Relaxed crystal structures

ZnHf2O5 (P63/mmc), relaxed in r2SCAN:
{"group": "P6_3/mmc", "cell": {"a": 3.334, "c": 22.223}, "sites": [["Zn", "2c", "1/3", "2/3", 0.25], ["Hf", "4f", "1/3", "2/3", 0.0711], ["O", "2d", "1/3", "2/3", 0.75], ["O", "4e", 0, 0, 0.1124], ["O", "4f", "1/3", "2/3", 0.5332]]}

MgHf2O5 (Cc), no spin, relaxed in r2SCAN:
{"group": "Cc", "cell": {"a": 10.681, "b": 5.317, "c": 7.376, "beta": 111.21}, "sites": [["Hf", "4a", 0, -0.0101, 0], ["Hf", "4a", 0.1375, 0.5044, 0.2361], ["Mg", "4a", 0.8646, 0.5046, 0.2741], ["O", "4a", 0.0075, 0.195, 0.2522], ["O", "4a", 0.0921, 0.6635, 0.4612], ["O", "4a", 0.9317, 0.6605, 0.0642], ["O", "4a", 0.3177, 0.348, 0.3491], ["O", "4a", 0.6882, 0.3377, 0.1572]]}

ZnHf2O5 (P21/c), relaxed in r2SCAN:
{"group": "P2_1/c", "cell": {"a": 13.291, "b": 5.328, "c": 5.259, "beta": 97.62}, "sites": [["Zn", "4e", 0.0496, 0.929, 0.7954], ["Hf", "4e", 0.2295, 0.0492, 0.2237], ["Hf", "4e", 0.3954, 0.956, 0.7967], ["O", "4e", 0.0793, 0.9029, 0.2081], ["O", "4e", 0.1641, 0.3602, 0.3401], ["O", "4e", 0.2892, 0.7652, 0.4919], ["O", "4e", 0.3358, 0.2395, 0.5309], ["O", "4e", 0.4701, 0.6519, 0.6685]]}

ZnHf2O5 (Cmc21), relaxed in r2SCAN:
{"group": "Cmc2_1", "cell": {"a": 66.552, "b": 5.265, "c": 5.266}, "sites": [["Zn", "4a", 0, 0.6753, 0.8], ["Zn", "8b", 0.0259, 0.1796, 0.7931], ["Zn", "8b", 0.0481, 0.6767, 0.8036], ["Hf", "8b", 0.083, 0.7988, 0.1698], ["Hf", "8b", 0.1161, 0.7075, 0.6908], ["Hf", "8b", 0.1577, 0.7929, 0.0239], ["Hf", "8b", 0.1914, 0.7074, 0.5374], ["Hf", "8b", 0.2331, 0.7916, 0.8635], ["O", "4a", 0, 0.6755, 0.173], ["O", "8b", 0.0243, 0.1694, 0.1658], ["O", "8b", 0.0518, 0.6648, 0.1902], ["O", "8b", 0.0709, 0.1154, 0.3059], ["O", "8b", 0.0949, 0.5176, 0.4209], ["O", "8b", 0.1044, 0.9929, 0.4473], ["O", "8b", 0.1312, 0.4073, 0.532], ["O", "8b", 0.1427, 0.0946, 0.1815], ["O", "8b", 0.1706, 0.5096, 0.2685], ["O", "8b", 0.1785, 0.991, 0.2935], ["O", "8b", 0.2068, 0.41, 0.3763], ["O", "8b", 0.2176, 0.0889, 0.0308], ["O", "8b", 0.2459, 0.5012, 0.1199]]}

ZnHf2O5 (Pnma), relaxed in r2SCAN:
{"group": "Pnma", "cell": {"a": 10.334, "b": 3.326, "c": 11.702}, "sites": [["Hf", "4c", 0.141, 0.25, 0.1803], ["Hf", "4c", 0.1402, 0.25, 0.5167], ["Zn", "4c", 0.1664, 0.25, 0.8465], ["O", "4c", 0.4589, 0.25, 0.072], ["O", "4c", 0.2107, 0.25, 0.0163], ["O", "4c", 0.2264, 0.25, 0.6804], ["O", "4c", 0.4807, 0.25, 0.6708], ["O", "4c", 0.2092, 0.25, 0.3483]]}

ZnHf2O5 (Cc), relaxed in r2SCAN:
{"group": "Cc", "cell": {"a": 66.673, "b": 5.267, "c": 5.246, "beta": 95.82}, "sites": [["Zn", "4a", 0, 0.6744, 0.69], ["Zn", "4a", 0.0255, 0.1809, 0.723], ["Zn", "4a", 0.0492, 0.6877, 0.7486], ["Zn", "4a", 0.4488, 0.8126, 0.2583], ["Zn", "4a", 0.4721, 0.3209, 0.2776], ["Hf", "4a", 0.0813, 0.7984, 0.3313], ["Hf", "4a", 0.1147, 0.7076, 0.8947], ["Hf", "4a", 0.1565, 0.7926, 0.2817], ["Hf", "4a", 0.1903, 0.7076, 0.839], ["Hf", "4a", 0.2321, 0.7924, 0.2255], ["Hf", "4a", 0.2658, 0.7076, 0.7824], ["Hf", "4a", 0.3077, 0.7924, 0.1688], ["Hf", "4a", 0.3414, 0.7074, 0.7261], ["Hf", "4a", 0.3832, 0.7925, 0.113], ["Hf", "4a", 0.4166, 0.7013, 0.6763], ["O", "4a", -0.0002, 0.6744, 0.3042], ["O", "4a", 0.0243, 0.1691, 0.3474], ["O", "4a", 0.0515, 0.662, 0.3773], ["O", "4a", 0.0687, 0.1199, 0.4577], ["O", "4a", 0.0935, 0.5157, 0.6002], ["O", "4a", 0.1027, 0.9893, 0.6314], ["O", "4a", 0.1298, 0.4044, 0.7581], ["O", "4a", 0.1414, 0.0968, 0.4173], ["O", "4a", 0.1694, 0.5098, 0.5437], ["O", "4a", 0.1774, 0.9906, 0.5773], ["O", "4a", 0.2055, 0.4065, 0.7009], ["O", "4a", 0.2168, 0.0935, 0.3636], ["O", "4a", 0.245, 0.5094, 0.4871], ["O", "4a", 0.2529, 0.9906, 0.5208], ["O", "4a", 0.2811, 0.4065, 0.6443], ["O", "4a", 0.2924, 0.0935, 0.307], ["O", "4a", 0.3205, 0.5094, 0.4305], ["O", "4a", 0.3285, 0.9902, 0.4641], ["O", "4a", 0.3565, 0.4033, 0.5904], ["O", "4a", 0.3681, 0.0955, 0.2497], ["O", "4a", 0.3952, 0.5106, 0.3761], ["O", "4a", 0.4044, 0.9842, 0.4075], ["O", "4a", 0.4292, 0.3799, 0.55], ["O", "4a", 0.4464, 0.8383, 0.6295], ["O", "4a", 0.4736, 0.3316, 0.6622]]}

ZnHf2O5 (Cmc21), relaxed in r2SCAN:
{"group": "Cmc2_1", "cell": {"a": 12.68, "b": 5.38, "c": 5.184}, "sites": [["Zn", "4a", 0, 0.1881, 0], ["Hf", "8b", 0.1638, 0.2939, 0.4662], ["O", "4a", 0, 0.1633, 0.3871], ["O", "8b", 0.1073, 0.38, 0.832], ["O", "8b", 0.2131, 0.0271, 0.1828]]}

HfO2 (Pbcn), no spin, relaxed in r2SCAN:
{"group": "Pbcn", "cell": {"a": 4.904, "b": 5.742, "c": 5.223}, "sites": [["Hf", "4c", 0, 0.1779, 0.25], ["O", "8d", 0.2747, 0.3928, 0.4222]]}

ZnHf2O5 (Pca21), relaxed in r2SCAN:
{"group": "Pca2_1", "cell": {"a": 5.289, "b": 26.352, "c": 5.179}, "sites": [["Zn", "4a", 0.0619, 0.0918, -0.0023], ["Zn", "4a", 0.0689, 0.9649, 0], ["Hf", "4a", 0.0379, 0.4494, 0.9009], ["Hf", "4a", 0.0412, 0.6363, 0.8885], ["Hf", "4a", 0.0419, 0.2586, 0.0536], ["Hf", "4a", 0.0475, 0.8258, 0.0345], ["O", "4a", 0.0816, 0.9716, 0.6224], ["O", "4a", 0.0894, 0.0996, 0.6199], ["O", "4a", 0.1281, 0.4851, 0.2723], ["O", "4a", 0.1299, 0.858, 0.6748], ["O", "4a", 0.1456, 0.6737, 0.5346], ["O", "4a", 0.1476, 0.296, 0.4061], ["O", "4a", 0.2331, 0.3969, 0.6437], ["O", "4a", 0.2349, 0.2052, 0.7883], ["O", "4a", 0.2388, 0.772, 0.304], ["O", "4a", 0.2438, 0.5842, 0.1509]]}

HfO2 (P21/m), no spin, relaxed in r2SCAN:
{"group": "P2_1/m", "cell": {"a": 5.822, "b": 3.458, "c": 3.828, "beta": 115.61}, "sites": [["Hf", "2e", 0.7691, 0.25, 0.1004], ["O", "2e", 0.4193, 0.25, 0.153], ["O", "2e", 0.9345, 0.25, 0.7]]}
